Relaxed structures from a DFT study of these cases:
- a C vacancy with 3 N in place of 3 Si beside it near the interface of SiO2 on the polar faces of 4H-SiC
- a C vacancy near the interface of SiO2 on the polar faces of 4H-SiC

They can include metastable forms and reference structures, such as a clean host or a free molecule. Learned potentials proposed many of the starting structures, and made any amorphous part.

A periodic cell (C90H8N3O63Si117, charge +1), relaxed in r2SCAN:
281
Lattice="11.0972 0 0 -0.4268 11.089 0 -0.8096 0.6209 25.9901" pbc="T T T"
C 4.062 4.595 0.516
C 3.169 7.582 0.634
C 7.96 1.002 0.742
C 4.93 1.595 0.652
C 0.972 5.262 0.743
C 6.16 6.818 0.709
C 8.273 8.984 0.705
C 10.846 0.07 0.77
C 1.884 2.342 0.771
C 10.014 3.012 0.801
C 7.034 3.85 0.79
C 9.183 6.024 0.829
C 0.177 8.244 0.81
C 5.303 9.772 0.785
C 2.313 10.517 0.763
Si 3.625 2.859 1.237
Si 2.755 5.811 1.18
Si 5.738 5.087 1.303
Si 4.878 8.038 1.332
Si 1.889 8.773 1.339
Si 7.033 10.279 1.266
Si 1.454 0.619 1.379
Si 6.594 2.135 1.35
Si 0.605 3.539 1.397
Si 8.737 4.275 1.405
Si -0.227 6.542 1.449
Si 7.852 7.278 1.359
Si 9.978 9.457 1.379
Si 4.031 11 1.356
Si 9.63 1.325 1.502
C 2.75 5.795 3.147
C 6.59 2.111 3.244
C 3.618 2.857 3.172
C 5.727 5.064 3.214
C 7.872 7.273 3.25
C 4.879 8.019 3.22
C 1.894 8.756 3.232
C 7.034 10.268 3.192
C 4.03 10.989 3.24
C 1.459 0.626 3.265
C 9.595 1.349 3.345
C 0.617 3.568 3.285
C 8.73 4.312 3.288
C -0.226 6.526 3.308
C 9.995 9.478 3.268
Si 6.172 0.386 3.845
Si 3.176 1.139 3.843
Si 2.341 4.077 3.841
Si 4.449 6.289 3.837
Si 6.589 8.529 3.837
Si 3.599 9.248 3.841
Si 0.203 1.854 3.931
Si 8.288 2.589 3.91
Si 5.306 3.341 3.856
Si 10.439 4.799 3.914
Si 7.432 5.549 3.875
Si 1.493 7.022 3.861
Si 9.578 7.762 3.898
Si 0.614 9.984 3.88
Si 8.723 10.71 3.901
C 6.167 0.371 5.737
C 3.174 1.128 5.746
C 6.586 8.528 5.746
C 3.596 9.232 5.726
C 0.189 1.859 5.816
C 8.276 2.586 5.808
C 5.307 3.329 5.775
C 2.349 4.066 5.773
C 10.433 4.802 5.804
C 7.431 5.551 5.781
C 4.456 6.283 5.756
C 1.49 7.015 5.767
C 9.579 7.768 5.787
C 0.618 9.99 5.786
C 8.721 10.719 5.79
Si 4.026 10.96 6.294
Si 1.476 0.637 6.403
Si 9.567 1.357 6.411
Si 6.56 2.077 6.403
Si 3.62 2.822 6.416
Si 0.639 3.585 6.411
Si 8.712 4.317 6.411
Si 5.725 5.051 6.41
Si 2.765 5.787 6.41
Si -0.226 6.536 6.39
Si 7.858 7.29 6.377
Si 4.879 8.014 6.357
Si 1.9 8.745 6.375
Si 10.004 9.495 6.408
Si 7.013 10.247 6.389
C 4.011 10.911 8.14
C 1.48 0.658 8.314
C 9.566 1.369 8.295
C 6.526 2.041 8.323
C 0.653 3.596 8.298
C 8.704 4.312 8.3
C 5.718 5.038 8.33
C 2.766 5.774 8.32
C -0.227 6.552 8.27
C 7.848 7.309 8.256
C 4.881 8.005 8.264
C 1.894 8.742 8.28
C 10.003 9.518 8.298
C 7.012 10.269 8.299
C 3.642 2.777 8.364
Si 5.302 9.736 8.818
Si 2.324 10.477 8.816
Si 10.043 3.087 8.883
Si 6.971 3.753 8.923
Si 1.042 5.326 8.942
Si 9.143 6.092 8.851
Si 6.156 6.783 8.906
Si 3.183 7.513 8.923
Si 0.181 8.279 8.915
Si 8.283 9.035 8.913
Si -0.661 11.253 8.922
Si 7.858 0.923 8.968
Si 4.843 1.423 8.967
Si 1.939 2.399 8.99
Si 4.016 4.505 9.002
C 10.083 3.118 10.738
C 9.14 6.156 10.699
C 4.007 10.891 10.682
C 7.009 3.655 10.806
C 1.028 5.373 10.848
C 6.123 6.801 10.794
C 3.181 7.542 10.823
C 0.204 8.347 10.806
C 8.229 9.131 10.806
C 5.127 9.916 10.778
C 2.565 10.561 10.758
C -0.583 11.325 10.807
C 7.819 1.112 10.922
C 2.057 2.551 10.947
C 3.918 4.45 10.953
Si 8.749 4.363 11.133
Si 1.615 0.752 11.407
Si 5.735 4.989 11.412
Si -0.266 6.6 11.428
Si 7.844 7.33 11.409
Si 1.949 8.822 11.424
Si 10.013 9.598 11.411
Si 6.921 10.413 11.437
Si 9.624 1.47 11.487
N 6.864 2.233 11.498
Si 0.614 3.665 11.503
Si 2.735 5.834 11.494
Si 4.848 8.083 11.475
N 3.399 3.088 11.585
C 8.755 4.385 12.851
C 6.65 2.207 13.07
C 1.525 0.689 13.244
C 3.541 2.96 13.189
C 5.817 5.129 13.248
C -0.282 6.581 13.327
C 7.887 7.309 13.297
C 1.91 8.863 13.292
C 10.009 9.603 13.275
C 6.965 10.315 13.31
C 9.602 1.483 13.435
C 0.554 3.66 13.432
C 2.771 5.898 13.384
C 4.904 8.116 13.413
Si 5.328 3.424 13.737
N 4.023 11.009 13.667
Si 7.631 5.47 13.812
Si 6.135 0.488 13.881
Si 3.204 1.169 13.899
Si 8.353 2.907 13.868
Si 10.191 4.832 13.896
Si 4.545 6.331 13.921
Si 1.428 7.131 13.921
Si 9.587 7.857 13.86
Si 0.629 10.086 13.883
Si 8.706 10.823 13.923
Si 0.246 1.902 13.997
Si 2.236 4.223 14.033
Si 6.651 8.564 13.973
Si 3.572 9.305 14.07
C 8.689 4.435 15.172
O 5.394 3.522 15.394
H 1.264 7.239 15.366
O 6.216 0.74 15.476
O 2.957 1.226 15.533
O 4.828 6.126 15.53
O 9.531 7.998 15.485
O 0.747 10.279 15.519
O 8.712 10.573 15.549
O 0.429 1.681 15.65
O 1.987 4.486 15.65
O 6.985 8.617 15.6
O 3.334 8.968 15.664
Si 8.486 9.066 16.138
Si 1.587 0.623 16.209
H 8.648 4.465 16.258
Si 5.191 4.794 16.405
Si 6.261 0.856 17.085
H 10.399 1.721 17.095
Si 2.435 5.119 17.088
O 2.511 6.734 17.072
Si 3.088 8.252 17.121
O 3.903 4.488 17.332
O 7.472 1.88 17.361
O 6.332 5.105 17.503
O 4.905 1.511 17.707
O 8.816 9.032 17.691
O 6.077 10.451 17.697
O 1.736 0.438 17.8
O 4.551 8.224 17.782
O 10.033 1.499 17.961
O 2.058 9.082 18.052
O 1.543 4.606 18.331
Si 8.657 2.186 18.414
O 8.84 3.804 18.523
Si 5.629 9.133 18.552
O 9.016 6.534 18.681
Si 8.44 8.038 18.911
O 6.825 8.114 18.934
Si 1.508 10.337 18.925
Si 4.56 2.244 19.125
Si 5.918 5.035 19.119
O 2.99 2.607 19.275
O 5.476 3.518 19.417
Si 8.752 5.125 19.463
H 4.884 5.999 19.478
Si 1.894 3.72 19.661
O 0.096 10.076 19.657
O 8.191 1.486 19.798
O 4.981 9.645 19.923
O 7.241 5.275 20.019
O 2.57 10.647 20.127
O 0.517 3.046 20.187
O 4.989 1.199 20.27
O 9.059 8.647 20.258
Si 4.116 10.79 20.638
O 9.793 4.921 20.677
Si -0.98 9.731 20.82
O 2.453 4.66 20.888
Si 8.692 1.195 21.302
Si -0.516 3.643 21.303
O 9.29 11.023 21.335
O 9.532 2.513 21.75
O 1.064 6.707 21.759
O -0.223 9.025 22.069
O 7.374 0.944 22.232
Si 1.668 5.259 22.183
O 4.552 10.673 22.194
O 0.423 4.237 22.506
Si 0.193 7.636 22.759
Si 5.642 11.512 23.069
O 9.971 6.787 23.219
O 2.544 5.518 23.521
O 5.227 1.54 23.85
O 8.847 4.433 24.115
O 1.133 7.907 24.058
O 4.085 3.666 24.226
O 9.771 1.997 24.329
O 5.094 5.943 24.328
O 3.939 8.136 24.28
O 6.681 8.205 24.288
O 2.407 10.084 24.349
O 8.712 10.335 24.341
O 6.167 10.616 24.298
O 0.001 11.193 24.341
O 2.617 1.546 24.376
Si 9.601 5.854 24.481
Si 3.681 5.147 24.614
Si 4.07 2.17 24.754
Si 5.327 7.47 24.828
Si 2.445 8.524 24.771
Si 7.317 9.632 24.836
Si 1.501 11.279 24.907
Si 9.633 11.587 24.891
Si 8.806 3.091 25.054
O 7.452 2.107 25.337
O -0.086 5.635 25.302
O 8.553 6.728 25.372
H 0.99 2.98 25.666
H 6.26 4.465 25.685
H -0.659 8.809 25.705
H 4.463 10.401 25.682

A periodic cell (C90H8N3O63Si117, charge -1), relaxed in r2SCAN:
281
Lattice="11.0972 0 0 -0.4268 11.089 0 -0.8096 0.6209 25.9901" pbc="T T T"
C 4.06 4.585 0.517
C 3.167 7.571 0.634
C 7.958 0.992 0.745
C 4.929 1.586 0.654
C 0.971 5.251 0.745
C 6.158 6.807 0.709
C 8.27 8.975 0.705
C 10.845 0.06 0.772
C 1.883 2.333 0.773
C 10.013 3.003 0.802
C 7.033 3.838 0.791
C 9.18 6.013 0.829
C 0.173 8.233 0.807
C 5.301 9.762 0.783
C 2.311 10.508 0.763
Si 2.752 5.799 1.19
Si 3.623 2.848 1.25
Si 5.738 5.075 1.313
Si 4.877 8.029 1.339
Si 1.885 8.763 1.346
Si 7.03 10.269 1.279
Si 1.454 0.61 1.391
Si 6.593 2.125 1.362
Si 0.604 3.529 1.408
Si 8.734 4.265 1.415
Si 7.851 7.268 1.366
Si 9.977 9.447 1.387
Si 4.03 10.99 1.366
Si 9.628 1.315 1.512
Si -0.231 6.531 1.454
C 2.748 5.782 3.142
C 6.588 2.099 3.246
C 3.618 2.845 3.175
C 5.726 5.051 3.212
C 7.87 7.263 3.248
C 4.877 8.007 3.215
C 1.89 8.744 3.227
C 7.031 10.259 3.193
C 4.028 10.978 3.238
C 1.458 0.617 3.266
C 9.593 1.339 3.346
C 0.615 3.558 3.285
C 8.728 4.3 3.289
C -0.231 6.515 3.304
C 9.992 9.468 3.266
Si 4.446 6.276 3.843
Si 6.586 8.519 3.847
Si 3.597 9.237 3.85
Si 6.167 0.375 3.864
Si 3.176 1.126 3.862
Si 0.201 1.844 3.944
Si 8.284 2.577 3.925
Si 5.304 3.328 3.873
Si 2.341 4.064 3.855
Si 10.437 4.788 3.924
Si 7.429 5.539 3.885
Si 1.491 7.009 3.865
Si 9.576 7.753 3.906
Si 0.613 9.974 3.89
Si 8.72 10.701 3.913
C 6.161 0.359 5.742
C 4.453 6.267 5.744
C 6.583 8.518 5.741
C 3.593 9.216 5.713
C 3.176 1.114 5.751
C 0.188 1.848 5.816
C 8.271 2.575 5.811
C 5.306 3.316 5.779
C 2.349 4.051 5.774
C 10.43 4.792 5.804
C 7.428 5.542 5.78
C 1.487 6.999 5.755
C 9.578 7.76 5.785
C 0.617 9.979 5.782
C 8.718 10.71 5.789
Si 4.021 10.938 6.332
Si 1.481 0.626 6.424
Si 9.565 1.348 6.423
Si 6.551 2.062 6.436
Si 0.64 3.574 6.421
Si 8.708 4.306 6.42
Si 5.721 5.04 6.419
Si 2.763 5.775 6.415
Si -0.225 6.528 6.395
Si 7.854 7.285 6.384
Si 4.872 8.001 6.362
Si 1.902 8.731 6.381
Si 10.005 9.49 6.416
Si 7.006 10.238 6.409
Si 3.624 2.803 6.45
C 4.878 7.988 8.237
C 4.005 10.878 8.151
C 1.485 0.649 8.31
C 9.565 1.364 8.298
C 6.514 2.03 8.33
C 0.653 3.591 8.3
C 8.701 4.309 8.301
C 5.718 5.032 8.33
C 2.766 5.767 8.317
C -0.228 6.549 8.268
C 7.847 7.308 8.254
C 1.892 8.726 8.254
C 10.005 9.516 8.296
C 7.006 10.263 8.295
C 3.65 2.761 8.371
Si 10.042 3.084 8.884
Si 6.962 3.736 8.925
Si 1.044 5.324 8.94
Si 9.142 6.093 8.851
Si 6.148 6.787 8.903
Si 3.186 7.519 8.913
Si 0.193 8.284 8.912
Si 8.279 9.043 8.916
Si 5.282 9.721 8.87
Si 2.339 10.457 8.868
Si -0.65 11.256 8.927
Si 7.846 0.918 8.975
Si 1.95 2.388 8.997
Si 4.014 4.49 9.002
Si 4.829 1.352 9.094
C 10.083 3.132 10.737
C 9.148 6.171 10.697
C 2.561 10.626 10.742
C 7.011 3.672 10.808
C 1.034 5.391 10.844
C 6.124 6.823 10.791
C 3.191 7.583 10.816
C 0.221 8.37 10.804
C 8.245 9.142 10.807
C 5.164 9.96 10.753
C -0.584 11.341 10.81
C 7.828 1.123 10.926
C 4.086 11.183 10.918
C 2.052 2.567 10.953
C 3.919 4.476 10.952
Si 8.75 4.378 11.127
Si 1.646 0.744 11.402
Si 5.737 5.013 11.406
Si -0.254 6.625 11.416
Si 7.846 7.35 11.398
Si 4.859 8.167 11.448
Si 1.983 8.905 11.403
Si 10.021 9.613 11.402
Si 6.896 10.416 11.426
Si 9.624 1.476 11.475
N 6.895 2.259 11.507
Si 0.62 3.677 11.493
Si 2.745 5.873 11.48
N 3.374 3.139 11.598
C 8.756 4.399 12.847
C 6.65 2.219 13.056
C 3.544 2.974 13.177
C 1.525 0.705 13.251
C 5.819 5.143 13.25
C -0.277 6.595 13.319
C 7.891 7.324 13.293
C 1.915 8.874 13.293
C 10.013 9.618 13.274
C 6.969 10.327 13.311
C 9.603 1.496 13.431
C 0.555 3.674 13.429
C 2.774 5.912 13.375
C 4.905 8.129 13.417
Si 5.33 3.432 13.717
Si 7.634 5.487 13.804
Si 9.593 7.872 13.846
N 4.015 10.989 13.817
Si 6.12 0.492 13.856
Si 3.213 1.172 13.892
Si 8.352 2.916 13.857
Si 10.197 4.847 13.884
Si 4.546 6.35 13.907
Si 1.433 7.148 13.906
Si 0.638 10.099 13.877
Si 8.702 10.838 13.912
Si 0.247 1.912 13.987
Si 2.243 4.231 14.013
Si 6.649 8.581 13.963
Si 3.571 9.305 14.09
C 8.698 4.455 15.166
O 5.391 3.525 15.385
H 1.272 7.227 15.356
O 6.282 0.785 15.459
O 2.934 1.292 15.536
O 4.8 6.129 15.53
O 9.54 8.004 15.479
O 0.761 10.294 15.522
O 8.723 10.585 15.548
O 1.994 4.491 15.643
O 6.991 8.625 15.602
O 0.401 1.689 15.655
O 3.317 8.918 15.683
Si 8.495 9.076 16.117
Si 1.583 0.648 16.193
H 8.662 4.49 16.251
Si 5.181 4.795 16.385
Si 6.259 0.868 17.057
H 10.379 1.694 17.067
Si 2.434 5.104 17.079
O 2.491 6.716 17.125
Si 3.071 8.232 17.132
O 3.907 4.482 17.339
O 7.454 1.894 17.399
O 6.324 5.109 17.492
O 4.898 1.518 17.688
O 8.825 9.04 17.679
O 6.051 10.459 17.684
O 1.736 0.446 17.794
O 4.53 8.217 17.815
O 10.031 1.506 17.953
O 2.043 9.072 18.068
O 1.539 4.575 18.324
Si 8.661 2.189 18.417
O 8.847 3.807 18.537
Si 5.623 9.139 18.54
O 9.02 6.543 18.692
O 6.827 8.125 18.92
Si 8.442 8.053 18.894
Si 1.511 10.348 18.912
Si 4.565 2.245 19.107
Si 5.911 5.038 19.099
O 2.994 2.595 19.293
O 5.471 3.523 19.417
Si 8.747 5.132 19.464
H 4.881 6.002 19.472
Si 1.893 3.71 19.657
O 0.106 10.098 19.673
O 8.211 1.489 19.81
O 5.004 9.65 19.93
O 7.232 5.281 20.009
O 2.584 10.657 20.113
O 0.513 3.044 20.195
O 9.057 8.665 20.245
O 5.01 1.202 20.25
Si 4.128 10.798 20.624
O 9.784 4.924 20.686
Si -0.977 9.736 20.82
O 2.449 4.656 20.885
Si 8.699 1.197 21.313
Si -0.519 3.647 21.306
O 9.295 11.024 21.354
O 9.535 2.517 21.764
O 1.062 6.702 21.758
O -0.231 9.013 22.067
O 7.375 0.95 22.237
Si 1.671 5.256 22.183
O 4.55 10.689 22.186
O 0.423 4.237 22.508
Si 0.189 7.628 22.762
Si 5.642 11.515 23.072
O 9.968 6.776 23.22
O 2.547 5.513 23.518
O 5.228 1.54 23.855
O 8.852 4.418 24.112
O 1.133 7.899 24.055
O 4.073 3.656 24.223
O 9.772 1.986 24.332
O 5.089 5.935 24.325
O 3.936 8.125 24.279
O 6.674 8.199 24.287
O 2.401 10.072 24.348
O 8.708 10.329 24.342
O 6.165 10.606 24.288
O -0.001 11.184 24.342
O 2.62 1.532 24.373
Si 9.599 5.842 24.485
Si 3.678 5.137 24.623
Si 4.067 2.163 24.765
Si 5.324 7.46 24.835
Si 2.443 8.514 24.779
Si 7.312 9.625 24.843
Si 1.499 11.268 24.915
Si 9.633 11.577 24.901
Si 8.807 3.08 25.063
O 7.453 2.097 25.336
O -0.087 5.63 25.3
O 8.542 6.71 25.368
H 0.989 2.971 25.669
H 6.26 4.451 25.687
H -0.665 8.8 25.702
H 4.462 10.393 25.681

A periodic cell (C90H8N3O63Si117, charge +4, net moment 1 μB), relaxed in r2SCAN:
281
Lattice="11.0972 0 0 -0.4268 11.089 0 -0.8096 0.6209 25.9901" pbc="T T T"
C 4.049 4.626 0.519
C 3.158 7.619 0.636
C 7.948 1.036 0.746
C 4.921 1.624 0.656
C 0.959 5.297 0.74
C 6.144 6.856 0.715
C 8.262 9.021 0.71
C 10.836 0.107 0.771
C 1.872 2.375 0.775
C 9.999 3.044 0.8
C 7.019 3.885 0.795
C 9.173 6.063 0.829
C 0.17 8.283 0.821
C 5.292 9.807 0.797
C 2.303 10.554 0.77
Si 3.615 2.89 1.223
Si 2.744 5.847 1.164
Si 6.58 2.168 1.343
Si 5.723 5.125 1.292
Si 4.864 8.074 1.331
Si 1.884 8.811 1.339
Si 7.023 10.314 1.261
Si 1.442 0.652 1.375
Si 0.59 3.572 1.382
Si 8.726 4.312 1.389
Si -0.236 6.58 1.443
Si 7.839 7.316 1.352
Si 9.967 9.495 1.373
Si 4.019 11.035 1.355
Si 9.622 1.358 1.494
C 3.604 2.889 3.181
C 5.714 5.104 3.219
C 2.74 5.836 3.151
C 4.866 8.061 3.24
C 7.02 10.303 3.206
C 1.45 0.658 3.278
C 6.58 2.145 3.255
C 0.603 3.599 3.286
C 8.72 4.352 3.283
C -0.232 6.563 3.313
C 7.859 7.312 3.258
C 1.89 8.795 3.251
C 9.984 9.514 3.277
C 4.019 11.025 3.258
C 9.586 1.379 3.35
Si 6.16 0.418 3.843
Si 3.164 1.169 3.84
Si 5.293 3.382 3.832
Si 2.324 4.119 3.812
Si 4.437 6.332 3.832
Si 6.578 8.566 3.839
Si 0.194 1.884 3.925
Si 8.287 2.628 3.881
Si 10.43 4.837 3.896
Si 7.421 5.587 3.86
Si 1.486 7.062 3.857
Si 9.568 7.795 3.89
Si 3.591 9.292 3.856
Si 0.603 10.014 3.88
Si 8.709 10.742 3.899
C 6.155 0.411 5.767
C 3.162 1.161 5.777
C 0.182 1.881 5.831
C 8.286 2.629 5.794
C 5.292 3.373 5.777
C 2.321 4.12 5.761
C 10.424 4.839 5.798
C 7.421 5.587 5.784
C 4.448 6.332 5.776
C 1.486 7.059 5.784
C 9.569 7.795 5.791
C 6.574 8.566 5.772
C 3.591 9.284 5.781
C 0.605 10.015 5.799
C 8.702 10.747 5.809
Si 6.58 2.133 6.325
Si 3.579 2.885 6.341
Si 4.018 11.006 6.329
Si 1.461 0.645 6.413
Si 9.557 1.383 6.394
Si 0.616 3.618 6.386
Si 8.71 4.36 6.386
Si 5.718 5.099 6.388
Si 2.757 5.833 6.396
Si -0.231 6.569 6.377
Si 7.851 7.324 6.371
Si 4.876 8.062 6.39
Si 1.89 8.787 6.402
Si 9.991 9.517 6.401
Si 6.996 10.277 6.408
C 1.468 0.643 8.34
C 9.544 1.389 8.308
C 6.569 2.121 8.296
C 0.63 3.619 8.285
C 8.708 4.352 8.295
C 5.715 5.079 8.343
C 2.762 5.814 8.341
C -0.223 6.575 8.271
C 7.841 7.333 8.265
C 4.875 8.069 8.318
C 1.903 8.79 8.321
C 9.985 9.524 8.302
C 4.016 11.007 8.291
C 3.567 2.864 8.361
C 6.978 10.299 8.369
Si 4.859 1.63 8.611
Si 9.149 6.124 8.841
Si 7.849 0.935 8.928
Si 10.024 3.111 8.862
Si 6.999 3.827 8.902
Si 4.017 4.57 8.941
Si 1.037 5.341 8.92
Si 6.154 6.831 8.913
Si 3.18 7.553 8.94
Si 0.181 8.297 8.912
Si 8.271 9.048 8.917
Si -0.69 11.245 8.913
Si 1.842 2.37 8.956
Si 5.262 9.796 8.974
Si 2.346 10.508 8.954
N 1.709 2.354 10.736
C 10.038 3.101 10.73
C 9.146 6.149 10.697
C 7.01 3.645 10.803
C 1.05 5.319 10.839
C 6.155 6.798 10.812
C 0.176 8.309 10.809
C 8.21 9.117 10.816
C -0.683 11.268 10.801
N 7.814 1.101 10.924
C 3.193 7.543 10.854
C 5.122 9.89 10.933
C 2.499 10.521 10.889
C 4.018 4.461 10.999
Si 8.767 4.376 11.136
Si 1.502 0.706 11.361
Si 0.614 3.591 11.434
Si -0.265 6.572 11.427
Si 7.866 7.329 11.427
Si 1.892 8.799 11.447
Si 9.982 9.556 11.418
Si 9.623 1.461 11.495
Si 5.877 5.05 11.458
Si 2.689 5.887 11.537
Si 4.884 8.052 11.52
Si 6.916 10.347 11.486
N 3.948 10.752 11.542
C 6.991 2.308 11.568
C 3.751 3.514 11.934
C 8.772 4.388 12.854
C 6.701 2.196 13.078
C 4.02 10.958 13.097
C 1.478 0.733 13.184
C 3.66 3.003 13.182
C 5.876 5.126 13.287
C -0.272 6.562 13.326
C 7.915 7.31 13.31
C 1.878 8.818 13.299
C 10.023 9.594 13.273
C 7.035 10.323 13.325
C 9.608 1.479 13.433
C 0.588 3.635 13.379
C 2.783 5.909 13.41
C 4.935 8.068 13.435
Si 6.163 0.472 13.798
Si 3.182 1.127 13.755
Si 8.42 2.92 13.895
Si 5.502 3.438 13.857
Si 10.222 4.832 13.883
Si 7.689 5.49 13.851
Si 9.61 7.857 13.881
Si 0.633 10.085 13.864
Si 0.264 1.901 14
Si 4.583 6.321 13.968
Si 1.404 7.135 13.96
Si 6.677 8.56 13.999
Si 3.554 9.217 14.034
Si 8.746 10.808 13.954
Si 2.155 4.315 14.085
C 8.756 4.432 15.187
O 5.954 0.633 15.392
O 3.054 1.086 15.387
H 1.235 7.198 15.404
O 5.509 3.536 15.48
O 9.561 7.994 15.496
O 0.741 10.291 15.482
O 0.542 1.721 15.626
O 4.842 6.107 15.557
O 7.021 8.618 15.606
O 3.336 8.961 15.636
O 8.749 10.568 15.568
O 1.939 4.476 15.677
Si 1.659 0.605 16.175
Si 8.52 9.062 16.172
H 8.736 4.447 16.274
Si 5.209 4.814 16.49
Si 6.185 0.796 17.024
O 2.506 6.723 17.042
Si 2.418 5.117 17.139
Si 3.091 8.243 17.12
O 7.453 1.779 17.216
H 10.474 1.863 17.177
O 3.878 4.454 17.312
O 6.312 5.177 17.581
O 6.028 10.402 17.629
O 4.873 1.492 17.677
O 8.835 9.014 17.714
O 1.807 0.44 17.755
O 4.554 8.176 17.758
O 9.995 1.488 17.923
O 2.055 9.083 18.017
Si 8.586 2.138 18.346
O 8.73 3.764 18.449
O 1.531 4.592 18.36
Si 5.622 9.1 18.541
O 8.977 6.482 18.628
Si 8.443 7.992 18.917
O 6.828 8.099 18.921
Si 1.511 10.334 18.912
Si 4.564 2.215 19.119
Si 5.919 5.021 19.209
O 3.004 2.603 19.264
O 5.504 3.478 19.376
Si 8.737 5.074 19.425
H 4.858 5.945 19.598
O 0.081 10.086 19.601
O 8.116 1.437 19.724
Si 1.896 3.688 19.692
O 4.963 9.619 19.896
O 7.26 5.245 20.071
O 2.564 10.632 20.113
O 4.997 1.163 20.245
O 0.536 2.972 20.19
O 9.1 8.573 20.251
O 9.831 4.86 20.579
Si 4.11 10.762 20.632
Si -0.979 9.715 20.784
O 2.44 4.637 20.907
Si 8.644 1.162 21.236
Si -0.524 3.591 21.273
O 9.242 10.99 21.256
O 9.489 2.479 21.681
O 1.052 6.696 21.761
O -0.196 9.046 22.036
O 7.342 0.921 22.189
Si 1.633 5.242 22.191
O 4.538 10.646 22.185
O 0.383 4.214 22.486
Si 0.195 7.656 22.745
Si 5.621 11.507 23.052
O 9.964 6.822 23.213
O 2.504 5.492 23.536
O 5.198 1.538 23.823
O 1.132 7.934 24.049
O 8.82 4.477 24.122
O 4.126 3.695 24.245
O 9.744 2.033 24.319
O 5.07 5.983 24.331
O 3.932 8.184 24.283
O 6.676 8.231 24.298
O 8.705 10.364 24.345
O 6.155 10.645 24.303
O -0.012 11.235 24.344
O 2.6 1.597 24.387
O 2.396 10.127 24.355
Si 9.588 5.894 24.474
Si 3.67 5.167 24.608
Si 4.07 2.192 24.741
Si 5.312 7.508 24.823
Si 2.434 8.565 24.76
Si 7.309 9.662 24.831
Si 1.488 11.322 24.903
Si 9.618 11.625 24.881
Si 8.782 3.127 25.044
O 7.427 2.143 25.344
O -0.101 5.659 25.304
O 8.56 6.783 25.378
H 0.978 3.008 25.668
H 6.238 4.496 25.689
H -0.659 8.851 25.714
H 4.45 10.436 25.692
